Relaxed crystal structures

AgAlO2 (Pna21), relaxed in HSE06:
{"group": "Pna2_1", "cell": {"a": 5.452, "b": 6.973, "c": 5.405}, "sites": [["Ag", "4a", 0.0575, 0.6289, 0.9969], ["Al", "4a", 0.0608, 0.1248, -0.0015], ["O", "4a", 0.0307, 0.0703, 0.3149], ["O", "4a", 0.1293, 0.6768, 0.4324]]}

AgAlO2 (P63/mmc), relaxed in HSE06:
{"group": "P6_3/mmc", "cell": {"a": 2.887, "c": 12.218}, "sites": [["Ag", "2c", "1/3", "2/3", 0.25], ["Al", "2a", 0, 0, 0], ["O", "4f", "1/3", "2/3", 0.078]]}
